Relaxed structures: Fm-3m K2S(110) on R-3c Cr2O3(01-12)

2 cells of K2S(110) on 3 of Cr2O3(01-12), with [1-10] along [01-1-1]; the film is strained by +3.0% and +0.7% in the plane and −1.5% along its normal. The learned potential PET-MAD placed the film on the substrate, for up to three pairs of terminations. DFT then relaxed up to 6 Å on each side of the interface, with the rest of the substrate held and the rest of the film rigid, and the same atoms of each slab alone.

The interface (60 Cr, 28 K, 90 O and 14 S atoms), relaxed in r2SCAN+rVV10:
192
Lattice="0 5.364 0 -14.8291 0 0 0 0 48" pbc="T T F"
O -13.098 1.158 6.902
O -8.155 1.158 6.902
O -3.212 1.158 6.902
O -14.084 3.84 6.902
O -9.141 3.84 6.902
O -4.198 3.84 6.902
Cr -14.672 0.255 7.32
Cr -9.729 0.255 7.32
Cr -4.786 0.255 7.32
Cr -12.511 2.937 7.322
Cr -7.567 2.937 7.322
Cr -2.624 2.937 7.322
O -10.845 1.758 7.878
O -5.902 1.758 7.878
O -0.959 1.758 7.878
O -11.395 4.441 7.878
O -6.452 4.441 7.878
O -1.509 4.441 7.878
Cr -12.323 0.574 8.692
Cr -7.38 0.574 8.692
Cr -2.437 0.574 8.692
Cr -9.918 3.255 8.691
Cr -4.975 3.255 8.691
Cr -0.032 3.255 8.691
O -13.127 2.498 9.134
O -8.184 2.498 9.134
O -3.241 2.498 9.134
O -14.056 5.18 9.134
O -9.113 5.18 9.134
O -4.17 5.18 9.134
O -11.594 0.728 10.473
O -6.651 0.728 10.473
O -1.708 0.728 10.473
O -10.648 3.41 10.472
O -5.705 3.41 10.472
O -0.762 3.41 10.472
Cr -12.359 2.636 10.867
Cr -7.416 2.636 10.867
Cr -2.473 2.636 10.867
Cr -14.827 5.317 10.866
Cr -9.884 5.317 10.866
Cr -4.941 5.317 10.866
O -13.878 1.416 11.625
O -8.935 1.416 11.625
O -3.992 1.416 11.625
O -13.309 4.098 11.625
O -8.366 4.098 11.625
O -3.422 4.098 11.625
Cr -12.358 0.296 12.328
Cr -7.415 0.296 12.328
Cr -2.471 0.296 12.328
Cr -9.886 2.978 12.328
Cr -4.943 2.978 12.328
Cr 0 2.978 12.328
O -11.597 2.116 12.74
O -6.654 2.116 12.74
O -1.711 2.116 12.74
O -10.646 4.798 12.74
O -5.703 4.798 12.74
O -0.76 4.798 12.74
O -13.118 0.311 14.134
O -8.175 0.311 14.134
O -3.232 0.311 14.134
O -14.069 2.993 14.134
O -9.126 2.993 14.134
O -4.183 2.993 14.134
Cr -12.358 2.131 14.546
Cr -7.415 2.131 14.546
Cr -2.471 2.131 14.546
Cr -9.886 4.813 14.546
Cr -4.943 4.813 14.546
Cr 0 4.813 14.546
O -10.837 1.011 15.249
O -5.894 1.011 15.249
O -0.951 1.011 15.249
O -11.407 3.693 15.249
O -6.463 3.693 15.249
O -1.52 3.693 15.249
Cr -9.886 2.573 15.953
Cr -4.943 2.573 15.953
Cr 0 2.573 15.953
Cr -12.358 5.255 15.953
Cr -7.415 5.255 15.953
Cr -2.471 5.255 15.953
O -13.118 1.712 16.364
O -8.175 1.712 16.364
O -3.232 1.712 16.364
O -14.069 4.394 16.364
O -9.126 4.394 16.364
O -4.183 4.394 16.364
O -10.646 2.588 17.759
O -5.703 2.588 17.759
O -0.76 2.588 17.759
O -11.597 5.27 17.759
O -6.654 5.27 17.759
O -1.711 5.27 17.759
Cr -12.358 1.727 18.17
Cr -7.415 1.727 18.17
Cr -2.471 1.727 18.17
Cr -9.886 4.409 18.17
Cr -4.943 4.409 18.17
Cr 0 4.409 18.17
O -13.878 0.607 18.864
O -8.934 0.609 18.863
O -3.988 0.606 18.857
O -13.311 3.288 18.869
O -8.365 3.292 18.859
O -3.421 3.291 18.857
Cr -9.892 2.174 19.539
Cr -4.946 2.166 19.549
Cr -12.351 4.847 19.549
Cr -0.005 2.165 19.591
Cr -7.416 4.848 19.584
Cr -2.458 4.849 19.557
O -11.59 1.308 19.962
O -6.638 1.298 19.986
O -1.704 1.298 20.001
O -10.647 3.989 19.981
O -5.715 3.974 19.989
O -0.775 3.97 20.018
O -9.087 2.196 21.304
O -4.144 2.187 21.325
O -13.168 4.844 21.32
O -3.275 4.875 21.32
O -14.105 2.142 21.404
O -8.159 4.849 21.388
Cr -12.38 1.318 21.766
Cr -7.406 1.29 21.809
Cr -9.852 4.004 21.805
Cr -4.989 3.973 21.823
Cr -2.432 1.307 21.85
Cr -0.018 3.921 21.872
O -10.833 0.178 22.466
O -5.913 0.171 22.521
O -11.416 2.859 22.497
O -0.964 0.144 22.587
O -6.471 2.861 22.574
O -1.514 2.838 22.663
Cr -4.875 1.714 23.004
Cr -9.809 1.762 22.983
Cr -2.612 4.438 23.028
Cr -12.441 4.453 23.014
Cr -14.73 1.656 23.38
Cr -7.467 4.488 23.361
O -13.025 0.834 23.531
O -8.25 0.898 23.547
O -3.305 0.805 23.56
O -13.988 3.505 23.628
O -9.155 3.511 23.594
O -4.147 3.468 23.552
K -12.253 2.418 25.474
K -1.26 3.748 25.603
S -6.7 4.763 25.686
S -0.122 1.113 25.765
K -8.301 2.195 25.819
K -4.608 2.381 25.863
K -12.723 5.353 28.139
S -10.681 2.508 28.188
K -8.911 5.128 28.207
K -5.153 0.018 28.311
K -1.572 0.363 28.383
S -3.249 2.971 28.43
S -14.396 0.025 30.837
S -6.981 0.025 30.837
K -12.567 2.709 30.836
K -8.812 2.709 30.836
K -5.153 2.709 30.836
K -1.397 2.709 30.836
K -12.519 0.028 33.401
K -8.86 0.027 33.401
K -5.105 0.028 33.401
K -1.445 0.027 33.401
S -10.689 2.707 33.402
S -3.274 2.707 33.402
S -14.396 0.025 35.967
S -6.981 0.025 35.967
K -12.567 2.709 35.966
K -8.812 2.709 35.966
K -5.153 2.709 35.966
K -1.397 2.709 35.966
K -12.494 0.028 38.474
K -8.887 0.028 38.468
K -5.079 0.028 38.474
K -1.472 0.028 38.468
S -10.694 2.711 38.59
S -3.279 2.711 38.59
S -14.404 0.029 40.891
S -6.989 0.029 40.891
K -12.718 2.711 41.044
K -8.677 2.714 41.046
K -5.303 2.711 41.044
K -1.263 2.714 41.046

The strained slab of Fm-3m K2S(110) alone (28 K and 14 S atoms), relaxed in r2SCAN+rVV10:
42
Lattice="0 5.364 0 -14.8291 0 0 0 0 28.8" pbc="T T F"
K -12.738 2.662 6.764
K -8.692 2.653 6.768
K -5.321 2.652 6.77
K -1.288 2.671 6.753
S -14.427 5.342 6.918
S -7.005 5.333 6.925
S -10.711 2.646 9.217
S -3.293 2.655 9.214
K -12.509 5.332 9.327
K -8.909 5.332 9.335
K -5.085 5.333 9.33
K -1.493 5.338 9.338
K -12.581 2.65 11.837
K -5.166 2.65 11.837
K -8.825 2.65 11.837
K -1.411 2.65 11.837
S -14.409 5.33 11.838
S -6.995 5.33 11.838
S -10.702 2.648 14.403
S -3.288 2.648 14.403
K -12.533 5.332 14.402
K -8.873 5.332 14.402
K -5.118 5.332 14.402
K -1.459 5.332 14.402
K -12.581 2.65 16.967
K -5.166 2.65 16.967
K -8.825 2.65 16.967
K -1.411 2.65 16.967
S -14.409 5.33 16.968
S -6.995 5.33 16.968
K -12.507 5.333 19.475
K -8.9 5.332 19.469
K -5.093 5.333 19.475
K -1.486 5.332 19.469
S -10.707 2.651 19.591
S -3.292 2.651 19.591
S -14.417 5.333 21.891
S -7.003 5.333 21.891
K -12.731 2.652 22.045
K -8.691 2.655 22.047
K -5.316 2.652 22.045
K -1.276 2.655 22.047
